Relaxed point defects in KSiAsTe (Pca21)

Each is one defect in a periodic cell, named by the atoms that it adds and removes. Nearby atoms may have rearranged, and its site needn't be the most stable one. Unless it was free, the lattice is the bulk crystal's, which may come from another functional.

K in place of one Te atom (As12K13Si12Te11, charge +1), loosely relaxed in r2SCAN:
48
Lattice="-6.947 0 -6.5823 0 -10.9718 -6.5823 -6.947 -10.9718 6.5823" pbc="T T T"
As -6.283 -10.081 -10.917
K -6.937 -6.923 -10.349
Si -7.502 -11.93 -10.024
As -7.461 -11.939 -7.573
As -4.109 -10.107 -7.551
K -6.828 -15.087 -7.162
Te -10.315 -14.342 -7.168
Te -7.382 -7.865 -7.151
K -4.423 -6.554 -7.079
K -6.913 -3.889 -7.142
K -10.281 -17.998 -7.016
Si -13.038 -20.818 -6.795
Si -9.693 -11.951 -6.739
Si -2.758 -11.895 -6.715
Si -6.339 -10.071 -6.678
As -9.758 -11.811 -4.297
As -2.808 -11.833 -4.277
As -6.299 -10.087 -4.238
Te -3.414 -7.619 -4.007
K -6.936 -17.844 -3.915
K -10.362 -14.954 -3.856
K -3.411 -15.001 -3.857
Te -6.85 -14.283 -3.9
K -7.091 -6.912 -3.874
Te -6.834 -3.325 -3.877
Te -10.511 -7.561 -3.781
K -3.407 -4.038 -3.819
Te -10.352 -18.545 -3.642
Si -11.047 -20.992 -3.407
Si -7.528 -11.937 -3.41
Si -10.992 -9.998 -3.409
Si -4.05 -10.011 -3.428
As -7.392 -11.874 -0.977
As -10.831 -10.185 -0.997
As -3.946 -10.063 -0.978
K -6.726 -14.931 -0.578
Te -10.228 -14.395 -0.56
Te -6.942 -7.695 -0.615
K -3.609 -6.818 -0.586
Te -3.426 -3.279 -0.578
K -8.624 -19.146 -0.539
Si -9.62 -12.002 -0.123
Si -6.196 -10.021 -0.121
As -9.774 -11.84 2.315
As -6.288 -10.101 2.327
Te -6.851 -14.293 2.716
Si -7.542 -11.931 3.192
As -7.46 -11.74 5.614

K in place of one Te atom (As12K13Si12Te11, charge +2, atomic moments summing to 0.5 μB), relaxed in r2SCAN:
48
Lattice="-6.947 0 -6.5823 0 -10.9718 -6.5823 -6.947 -10.9718 6.5823" pbc="T T T"
As -6.284 -10.09 -10.902
K -6.887 -6.869 -10.339
Si -7.558 -11.917 -9.978
As -7.477 -11.906 -7.54
As -4.108 -10.101 -7.525
K -6.846 -15.06 -7.214
Te -10.339 -14.32 -7.179
Te -7.314 -7.81 -7.169
K -6.946 -4.02 -7.172
K -4.287 -6.559 -7.066
K -10.207 -17.919 -6.986
Si -9.718 -11.94 -6.724
Si -2.852 -11.942 -6.667
Si -6.342 -10.035 -6.655
As -9.782 -11.8 -4.283
As -2.856 -11.835 -4.239
As -6.319 -10.027 -4.22
K -6.937 -17.748 -3.992
Te -3.349 -7.625 -4.005
K -3.416 -15.004 -3.862
K -10.335 -14.949 -3.868
Te -6.834 -14.205 -3.947
K -7.1 -6.86 -3.89
Te -6.836 -3.253 -3.931
K -3.415 -4.051 -3.839
Te -10.536 -7.548 -3.74
Te -10.305 -18.571 -3.62
Si -11.017 -20.993 -3.38
Si -7.544 -11.887 -3.409
Si -11.026 -9.983 -3.428
Si -4.066 -9.981 -3.413
As -7.394 -11.833 -0.976
As -10.85 -10.134 -0.987
As -3.945 -10.039 -0.964
As -0.623 -0.911 -1.011
Te -6.906 -7.672 -0.651
K -6.774 -14.895 -0.634
Te -10.294 -14.312 -0.586
K -3.575 -6.822 -0.574
Te -3.464 -3.312 -0.589
K -8.453 -19.353 -0.512
Si -9.61 -11.965 -0.12
Si -12.985 -10.359 -0.098
Si -6.191 -9.991 -0.115
As -9.797 -11.859 2.313
As -6.329 -10.065 2.341
Te -6.836 -14.289 2.674
Si -7.55 -11.952 3.131

K in place of one As atom (As11K13Si12Te12, charge +2), relaxed in r2SCAN:
48
Lattice="-6.947 0 -6.5823 0 -10.9718 -6.5823 -6.947 -10.9718 6.5823" pbc="T T T"
K -7.351 -10.228 -11.117
Si -4.26 -9.908 -9.945
Si -8.556 -12.788 -9.252
Te -10.162 -14.005 -7.509
As -3.932 -10.028 -7.474
As -7.508 -11.818 -7.284
K -6.815 -4.033 -7.192
K -10.357 -17.865 -7.142
K -6.648 -15.019 -7.124
Te -6.902 -7.648 -7.146
K -3.48 -6.818 -7.113
Si -2.828 -11.922 -6.699
Si -6.153 -9.95 -6.617
Si -9.7 -11.695 -6.467
As -3.256 -12.035 -4.241
As -6.416 -9.998 -4.159
K -3.581 -15.303 -4.058
As -9.804 -11.95 -4.11
K -10.299 -15.113 -3.963
Te -10.354 -7.706 -3.957
Te -6.851 -14.229 -3.88
Te -3.173 -7.874 -3.885
K -3.425 -4.05 -3.942
Te -6.992 -3.269 -3.859
Te -10.187 -18.572 -3.824
K -6.882 -17.856 -3.818
K -13.544 -17.812 -3.786
K -6.911 -6.853 -3.84
Si -10.886 -10.042 -3.365
Si -7.546 -11.905 -3.312
Si -4.194 -10.066 -3.29
As -10.982 -9.991 -1.002
As -0.58 -0.857 -1.028
As -7.562 -11.764 -0.844
As -4.076 -9.958 -0.819
K -6.932 -14.994 -0.664
Te -10.417 -14.231 -0.657
K -3.331 -6.841 -0.666
Te -3.303 -3.327 -0.674
Te -7.037 -18.608 -0.494
Te -6.93 -7.562 -0.541
Si -9.831 -11.889 -0.049
Si -6.341 -9.889 -0.003
As -9.913 -11.772 2.374
As -6.236 -10.259 2.545
Te -6.83 -14.376 2.595
Si -7.675 -12.114 3.151
Si -6.402 -9.795 5.134

K in place of one As atom (As11K13Si12Te12, charge +4), relaxed in r2SCAN:
48
Lattice="-6.947 0 -6.5823 0 -10.9718 -6.5823 -6.947 -10.9718 6.5823" pbc="T T T"
K -6.509 -10.637 -11.16
Si -8.468 -12.748 -9.192
Te -10.112 -13.966 -7.501
K -10.442 -17.716 -7.275
As -3.834 -9.996 -7.254
As -7.441 -11.864 -7.191
Te -6.972 -7.694 -7.223
K -3.587 -6.723 -7.202
K -6.848 -4.087 -7.155
K -6.61 -15.075 -7.133
Si -2.675 -11.915 -6.565
Si -6.191 -9.927 -6.594
Si -9.67 -11.662 -6.458
As -3.102 -11.904 -4.163
K -3.622 -15.177 -4.067
As -9.806 -11.919 -4.107
As -6.398 -10.02 -4.148
Te -10.683 -18.78 -3.975
Te -10.606 -7.643 -4.018
K -7.159 -17.905 -3.878
K -10.376 -15.057 -3.879
Te -6.919 -14.281 -3.887
Te -3.471 -7.714 -3.942
K -7.123 -6.867 -3.897
K -3.494 -4.146 -3.879
K -0.172 -6.916 -3.847
Te -6.939 -3.226 -3.85
Si -10.894 -10.007 -3.396
Si -7.537 -11.937 -3.344
Si -4.183 -9.987 -3.27
Si -10.328 -20.921 -2.975
As -10.93 -9.879 -1.035
As -7.487 -11.791 -0.876
As -4.023 -9.896 -0.808
K -6.937 -15.01 -0.663
K -3.418 -6.766 -0.687
Te -3.285 -3.217 -0.678
Te -7.135 -18.663 -0.551
Te -10.471 -14.124 -0.555
Te -7.052 -7.611 -0.583
Si -9.763 -11.792 -0.154
Si -6.315 -9.881 -0.06
As -9.83 -11.85 2.322
As -6.253 -10.312 2.517
Te -6.858 -14.491 2.617
Si -7.599 -12.227 3.171
Si -6.363 -9.788 5.06
As -7.439 -11.843 5.538

K in place of one As atom (As11K13Si12Te12, charge -2), loosely relaxed in r2SCAN:
48
Lattice="-6.947 0 -6.5823 0 -10.9718 -6.5823 -6.947 -10.9718 6.5823" pbc="T T T"
K -7.711 -9.271 -10.322
Si -7.271 -12.219 -10.14
As -7.555 -11.922 -7.632
As -4.022 -10.125 -7.579
Te -10.46 -14.381 -7.186
Te -6.941 -7.746 -7.249
K -6.938 -3.898 -7.172
K -10.313 -17.967 -7.083
K -6.912 -15.068 -7.118
K -3.347 -6.96 -7.065
Si -6.244 -10.157 -6.761
Si -9.743 -12.017 -6.747
Si -2.792 -11.928 -6.735
Si -13.172 -21.067 -6.515
As -9.875 -11.856 -4.322
As -2.778 -11.911 -4.301
As -6.357 -10.202 -4.316
K -10.461 -14.985 -3.881
K -3.618 -15.028 -3.885
Te -7.013 -14.341 -3.876
Te -10.431 -7.658 -3.869
K -7.072 -7.106 -3.897
K -3.65 -3.961 -3.896
Te -10.124 -18.466 -3.765
Te -3.639 -7.651 -3.827
Te -7.14 -3.782 -3.836
K -6.86 -17.924 -3.678
K -13.293 -17.394 -3.742
Si -11.357 -20.777 -3.502
Si -4.129 -10.14 -3.464
Si -11.118 -10.045 -3.471
Si -7.658 -11.969 -3.437
As -11.055 -10.111 -1.08
As -7.572 -11.841 -1.004
As -4.036 -10.174 -1.022
K -6.961 -15.049 -0.591
Te -10.454 -14.298 -0.621
Te -6.89 -7.629 -0.564
K -3.399 -6.924 -0.558
Te -3.494 -3.351 -0.612
Te -6.88 -18.545 -0.291
Si -9.832 -11.892 -0.164
Si -6.288 -10.019 -0.174
As -10.009 -11.688 2.243
As -6.402 -10.11 2.243
Te -7.083 -14.222 2.632
Si -7.785 -11.858 3.087
As -7.567 -11.702 5.474

K in place of one As atom (As11K13Si12Te12, charge -4), loosely relaxed in r2SCAN:
48
Lattice="-6.947 0 -6.5823 0 -10.9718 -6.5823 -6.947 -10.9718 6.5823" pbc="T T T"
Si -7.344 -12.332 -10.076
Si -4.458 -9.78 -9.975
As -7.565 -12.041 -7.587
As -3.999 -10.215 -7.485
Te -6.891 -7.886 -7.3
Te -10.487 -14.468 -7.155
K -7.018 -3.996 -7.2
K -10.264 -17.944 -7.115
K -6.846 -15.15 -7.103
K -3.341 -7.021 -7.003
Si -9.762 -12.086 -6.687
Si -6.238 -10.275 -6.712
Si -2.73 -12.005 -6.632
Si -13.133 -21.014 -6.498
As -9.94 -11.94 -4.263
As -6.315 -10.381 -4.302
As -2.773 -12.13 -4.214
K -6.305 -7.167 -3.979
K -13.466 -17.345 -3.855
K -3.672 -15.18 -3.869
Te -10.171 -7.701 -3.913
K -3.833 -3.506 -3.884
K -6.873 -17.915 -3.817
K -10.52 -15.018 -3.832
Te -7.086 -14.465 -3.812
K -0.963 -9.313 -3.806
Te -2.916 -6.6 -3.809
Te -7.234 -3.944 -3.809
Te -10.231 -18.397 -3.744
Si -4.036 -10.141 -3.57
Si -11.044 -10.016 -3.475
Si -7.701 -12.048 -3.428
As -4.017 -10.293 -1.081
As -11.028 -10.059 -1.07
As -7.554 -11.868 -0.981
Te -6.85 -7.684 -0.666
Te -10.52 -14.184 -0.607
K -3.321 -7.076 -0.627
Te -3.468 -3.377 -0.606
Te -6.827 -18.55 -0.484
K -7.113 -15.105 -0.502
Si -6.216 -10.061 -0.183
Si -9.795 -11.821 -0.135
As -6.328 -10.023 2.25
As -9.894 -11.484 2.264
Te -6.992 -14.079 2.648
Si -7.699 -11.753 3.135
As -7.502 -11.694 5.539

K in place of one As atom (As11K13Si12Te12, charge +3, atomic moments summing to 0.5 μB), loosely relaxed in r2SCAN:
48
Lattice="-6.947 0 -6.5823 0 -10.9718 -6.5823 -6.947 -10.9718 6.5823" pbc="T T T"
K -6.177 -10.706 -11.089
Si -8.49 -12.736 -9.2
Te -10.138 -13.969 -7.508
K -10.447 -17.771 -7.263
As -3.85 -9.967 -7.296
As -7.469 -11.845 -7.201
Te -6.987 -7.693 -7.19
K -3.603 -6.735 -7.207
K -6.847 -4.077 -7.156
K -6.634 -15.054 -7.123
Si -2.708 -11.861 -6.583
Si -6.162 -9.939 -6.608
Si -9.697 -11.665 -6.462
As -3.11 -11.886 -4.173
As -6.415 -10.019 -4.156
K -3.626 -15.185 -4.066
As -9.82 -11.941 -4.112
Te -10.737 -18.679 -3.996
Te -10.62 -7.665 -4.004
K -7.237 -17.947 -3.869
K -10.361 -15.11 -3.927
Te -6.914 -14.278 -3.88
Te -3.514 -7.669 -3.911
K -7.132 -6.885 -3.877
K -3.487 -4.079 -3.901
K -0.187 -6.968 -3.838
Te -6.978 -3.258 -3.84
Si -10.913 -10.034 -3.385
Si -7.547 -11.932 -3.345
Si -4.197 -9.971 -3.281
Si -9.924 -20.749 -2.948
As -10.95 -9.918 -1.027
As -7.503 -11.788 -0.884
As -4.04 -9.892 -0.812
K -6.954 -15.024 -0.658
K -3.418 -6.758 -0.665
Te -3.308 -3.201 -0.666
Te -7.144 -18.674 -0.553
Te -10.453 -14.162 -0.607
Te -7.032 -7.602 -0.576
Si -9.771 -11.827 -0.135
Si -6.326 -9.886 -0.046
As -9.858 -11.801 2.316
As -6.266 -10.34 2.518
Te -6.854 -14.503 2.62
Si -7.66 -12.244 3.14
Si -6.394 -9.807 5.056
As -7.473 -11.853 5.526

K in place of one As atom (As11K13Si12Te12, charge +1, atomic moments summing to 0.5 μB), relaxed in r2SCAN:
48
Lattice="-6.947 0 -6.5823 0 -10.9718 -6.5823 -6.947 -10.9718 6.5823" pbc="T T T"
K -7.367 -10.197 -11.124
Si -4.267 -9.909 -9.974
Si -8.55 -12.811 -9.271
Te -10.155 -14.034 -7.531
As -3.932 -10.057 -7.495
As -7.517 -11.838 -7.297
K -6.815 -4.022 -7.207
K -10.318 -17.895 -7.11
K -6.663 -15.06 -7.148
Te -6.89 -7.655 -7.139
K -3.434 -6.846 -7.099
Si -2.81 -11.943 -6.709
Si -6.153 -9.972 -6.638
Si -9.723 -11.701 -6.5
As -3.252 -12.053 -4.264
As -6.424 -10.033 -4.194
K -3.62 -15.311 -4.069
As -9.874 -11.913 -4.147
K -10.324 -15.086 -3.955
Te -6.905 -14.252 -3.915
Te -3.195 -7.873 -3.892
Te -10.346 -7.689 -3.912
K -3.397 -4.038 -3.944
Te -6.978 -3.292 -3.876
Te -10.205 -18.545 -3.79
K -6.898 -17.837 -3.76
K -6.906 -6.89 -3.816
K -13.544 -17.759 -3.749
Si -7.611 -11.919 -3.36
Si -4.196 -10.088 -3.328
Si -10.978 -10.021 -3.333
As -10.945 -10.017 -0.952
As -0.562 -0.848 -0.993
As -7.537 -11.781 -0.921
As -4.079 -9.999 -0.893
K -6.924 -14.985 -0.663
Te -3.311 -3.354 -0.68
Te -10.406 -14.251 -0.645
K -3.344 -6.893 -0.645
Te -6.891 -7.579 -0.518
Te -6.974 -18.555 -0.399
Si -9.775 -11.901 -0.051
Si -6.319 -9.953 -0.021
As -9.877 -11.772 2.369
Te -6.808 -14.293 2.595
As -6.332 -10.078 2.566
Si -7.645 -12.01 3.167
Si -6.353 -9.775 5.216

K in place of one As atom (As11K13Si12Te12, charge -1, atomic moments summing to 0.5 μB), loosely relaxed in r2SCAN:
48
Lattice="-6.947 0 -6.5823 0 -10.9718 -6.5823 -6.947 -10.9718 6.5823" pbc="T T T"
K -7.709 -9.285 -10.291
Si -7.331 -12.244 -10.095
As -4.077 -10.144 -7.671
As -7.581 -11.939 -7.609
Te -6.958 -7.748 -7.254
Te -10.46 -14.371 -7.191
K -6.92 -3.928 -7.151
K -10.317 -17.89 -7.129
K -6.878 -15.069 -7.118
K -3.384 -6.983 -7.108
Si -6.276 -10.156 -6.77
Si -9.771 -12.011 -6.731
Si -2.803 -11.914 -6.733
Si -13.05 -20.98 -6.533
As -9.885 -11.858 -4.302
As -2.823 -11.898 -4.298
As -6.371 -10.193 -4.325
K -10.464 -14.998 -3.888
K -3.644 -15.015 -3.903
Te -7.028 -14.345 -3.877
Te -10.459 -7.633 -3.866
K -7.088 -7.106 -3.891
K -3.658 -4.012 -3.898
Te -10.279 -18.56 -3.842
K -13.444 -17.343 -3.751
Te -3.626 -7.648 -3.849
Te -7.167 -3.783 -3.82
K -6.947 -17.908 -3.709
Si -11.299 -20.913 -3.63
Si -4.149 -10.121 -3.453
Si -11.092 -10.022 -3.458
Si -7.656 -11.97 -3.44
As -10.937 -10.085 -1.054
As -7.518 -11.851 -1.006
As -4.037 -10.154 -1.009
K -6.932 -15.03 -0.579
Te -10.431 -14.316 -0.625
Te -6.915 -7.633 -0.556
K -3.417 -6.914 -0.558
Te -3.452 -3.332 -0.637
Te -6.889 -18.565 -0.309
Si -9.762 -11.932 -0.168
Si -6.281 -10.007 -0.152
As -9.924 -11.781 2.253
As -6.379 -10.067 2.28
Te -7.028 -14.16 2.659
Si -7.698 -11.819 3.174
As -7.508 -11.704 5.598

Si in place of one Te atom (As12K12Si13Te11, charge -2), loosely relaxed in r2SCAN:
48
Lattice="-6.947 0 -6.5823 0 -10.9718 -6.5823 -6.947 -10.9718 6.5823" pbc="T T T"
As -6.389 -10.129 -10.955
K -6.996 -6.993 -10.487
Si -7.564 -11.913 -9.983
As -4.054 -10.132 -7.568
As -7.527 -11.872 -7.52
K -10.467 -17.967 -7.119
K -6.875 -15.068 -7.129
Te -10.403 -14.317 -7.144
Te -6.901 -7.647 -7.149
K -3.249 -7.001 -7.108
K -6.828 -3.95 -7.143
Si -9.746 -11.95 -6.675
Si -2.764 -11.933 -6.731
Si -6.278 -10.029 -6.698
As -2.877 -11.869 -4.274
As -6.355 -10.12 -4.251
As -9.862 -11.853 -4.246
Te -6.968 -14.316 -3.878
Te -10.412 -7.638 -3.883
K -3.543 -4.035 -3.858
Te -10.423 -18.622 -3.823
K -10.508 -15.07 -3.845
K -3.543 -15.05 -3.825
Te -3.519 -7.642 -3.833
K -7.014 -6.934 -3.831
Te -6.989 -3.376 -3.835
K -7.013 -17.968 -3.724
Si -11.155 -20.99 -3.448
Si -7.612 -11.949 -3.404
Si -11.073 -10.009 -3.37
Si -4.113 -10.039 -3.409
As -7.513 -11.862 -0.972
As -11.1 -10.116 -0.989
As -4.014 -10.104 -0.967
K -6.876 -15.077 -0.562
Te -10.365 -14.346 -0.581
K -3.396 -6.915 -0.553
Te -3.414 -3.366 -0.562
Si -6.894 -18.381 -0.532
Te -6.944 -7.653 -0.539
Si -6.505 -20.503 -0.344
Si -9.789 -11.916 -0.171
Si -6.266 -10.026 -0.122
As -9.864 -11.827 2.278
As -6.348 -10.122 2.308
Te -6.98 -14.294 2.709
Si -7.646 -11.922 3.185
As -7.487 -11.692 5.596

Si in place of one Te atom (As12K12Si13Te11, charge -1, atomic moments summing to 0.3 μB), relaxed in r2SCAN:
48
Lattice="-6.947 0 -6.5823 0 -10.9718 -6.5823 -6.947 -10.9718 6.5823" pbc="T T T"
As -6.376 -10.141 -10.899
K -7.036 -6.981 -10.481
Si -7.588 -11.938 -9.976
As -7.529 -11.856 -7.528
As -4.04 -10.101 -7.543
Te -10.398 -14.318 -7.154
Te -6.896 -7.636 -7.154
K -10.369 -17.904 -7.148
K -6.858 -15.042 -7.125
K -3.289 -6.937 -7.119
K -6.844 -3.999 -7.141
Si -13.329 -20.725 -6.855
Si -9.759 -11.947 -6.681
Si -2.784 -11.932 -6.711
Si -6.28 -10.012 -6.69
As -2.894 -11.869 -4.264
As -9.88 -11.851 -4.247
As -6.375 -10.106 -4.245
Te -10.453 -18.61 -3.851
K -10.504 -15.049 -3.851
Te -6.976 -14.3 -3.866
Te -10.42 -7.636 -3.886
Te -3.517 -7.648 -3.855
K -3.546 -4.045 -3.863
K -7.004 -17.908 -3.789
K -3.544 -15.045 -3.846
K -7.012 -6.921 -3.836
Te -6.982 -3.366 -3.843
Si -11.133 -20.989 -3.412
Si -7.632 -11.939 -3.402
Si -11.093 -9.994 -3.39
Si -4.131 -10.032 -3.41
As -7.532 -11.85 -0.965
As -11.039 -10.074 -0.979
As -4.027 -10.104 -0.969
As -0.557 -0.794 -0.977
Si -6.862 -18.556 -0.594
K -6.888 -15.096 -0.563
Te -10.388 -14.307 -0.589
Te -6.919 -7.644 -0.554
K -3.39 -6.914 -0.566
Te -3.423 -3.345 -0.579
Si -9.787 -11.91 -0.131
Si -6.273 -10.019 -0.115
As -9.869 -11.836 2.309
As -6.378 -10.096 2.323
Te -6.977 -14.286 2.704
Si -7.641 -11.924 3.182
